Relaxed surfaces of TiNiGe (F-43m)

Miller indices refer to the conventional cell with roughly a = 5.6 Å. A slab's termination, or an adsorbate's site, needn't be the most stable one. Unless it was free, the lattice is the bulk crystal's, which may come from another functional.

A (111) slab (5 Ge, 5 Ni and 5 Ti atoms), relaxed in r2SCAN with the first 5 atoms held:
15
Lattice="3.9731 0 0 -1.9865 3.4408 0 0 0 29.298" pbc="T T F"
Ti 0 2.294 12.216
Ge 0 0 13.838
Ni 0 2.294 14.649
Ti 1.987 1.147 15.46
Ge 0 2.294 17.082
Ge 0 2.294 7.624
Ni 1.987 1.147 8.171
Ti 0 0 8.955
Ge 1.987 1.147 10.609
Ni 0 0 11.411
Ni 1.987 1.147 17.892
Ti 0 0 18.705
Ge 1.987 1.147 20.337
Ni 0 0 21.169
Ti 0 2.294 21.838

A (100) slab (12 Ge, 12 Ni and 12 Ti atoms), relaxed in r2SCAN:
36
Lattice="5.6188 0 0 0 5.6188 0 0 0 31.5563" pbc="T T F"
Ni 1.405 4.214 7.543
Ge 2.839 0.029 8.702
Ge 5.59 2.78 8.702
Ti 5.56 0.059 8.791
Ti 2.868 2.751 8.791
Ni 1.405 1.405 10.181
Ni 4.214 4.214 10.181
Ti 2.809 0 11.56
Ge 5.617 0.002 11.569
Ti 0 2.809 11.56
Ge 2.811 2.808 11.569
Ni 4.214 1.405 12.967
Ni 1.405 4.214 12.965
Ge 2.809 0 14.374
Ge 0 2.809 14.374
Ti 2.809 2.81 14.373
Ti 0.001 5.618 14.373
Ni 1.405 1.405 15.778
Ni 4.214 4.214 15.778
Ge 0 0 17.183
Ti 2.81 0.001 17.183
Ge 2.809 2.809 17.183
Ti 5.618 2.809 17.183
Ni 4.214 1.405 18.591
Ni 1.405 4.214 18.589
Ti 0 0 19.996
Ge 0.002 2.811 19.987
Ti 2.809 2.809 19.996
Ge 2.808 5.617 19.987
Ni 1.405 1.405 21.375
Ni 4.214 4.214 21.375
Ti 0.059 2.868 22.765
Ti 2.751 5.56 22.765
Ge 2.78 2.839 22.854
Ge 0.029 5.59 22.854
Ni 4.214 1.405 24.013

A (110) slab (8 Ge, 8 Ni and 8 Ti atoms), relaxed in r2SCAN:
24
Lattice="3.9731 0 0 0 5.6188 0 0 0 28.6058" pbc="T T F"
Ni 1.987 1.385 7.443
Ge 0 2.739 7.368
Ti 0 5.584 7.398
Ge 1.987 0 9.339
Ti 1.987 2.822 9.329
Ni 0 4.252 9.336
Ti 0 0.019 11.324
Ni 1.987 1.41 11.326
Ge 0 2.822 11.324
Ge 1.987 0.011 13.312
Ti 1.987 2.821 13.309
Ni 0 4.228 13.31
Ti 0 0.012 15.297
Ni 1.987 1.418 15.296
Ge 0 2.82 15.293
Ge 1.987 0.013 17.281
Ti 1.987 2.829 17.282
Ni 0 4.22 17.28
Ti 0 0.013 19.277
Ni 1.987 1.443 19.27
Ge 0 2.809 19.267
Ti 1.987 2.775 21.208
Ni 0 4.194 21.163
Ge 1.987 5.549 21.238

A (331) slab (10 Ge, 10 Ni and 10 Ti atoms), relaxed in r2SCAN with the first 12 atoms held:
30
Lattice="3.9731 0 0 1.9865 8.6591 0 0 0 26.9458" pbc="T T F"
Ge 3.973 3.646 11.217
Ni 1.987 2.279 11.539
Ti 3.973 0.911 11.862
Ge 1.987 6.836 12.506
Ni 3.973 5.469 12.828
Ti 1.987 4.102 13.151
Ge 1.987 1.367 13.795
Ni 0 0 14.117
Ti 3.973 7.292 14.44
Ge 3.973 4.557 15.084
Ni 1.987 3.19 15.406
Ti 3.973 1.823 15.729
Ge 3.973 2.482 7.59
Ni 1.986 1.287 7.787
Ti 1.987 8.506 8.074
Ge 1.987 5.864 8.673
Ni 3.973 4.536 8.921
Ti 1.986 3.206 9.242
Ge 1.987 0.428 9.956
Ni 1.987 7.742 10.267
Ti 3.973 6.364 10.557
Ge 1.987 7.764 16.391
Ni 3.973 6.412 16.688
Ti 1.987 5.024 16.996
Ge 1.987 2.226 17.663
Ni 3.973 0.895 18.021
Ti 3.973 8.161 18.324
Ge 3.973 5.412 18.934
Ni 1.987 4.07 19.16
Ti 3.973 2.773 19.449
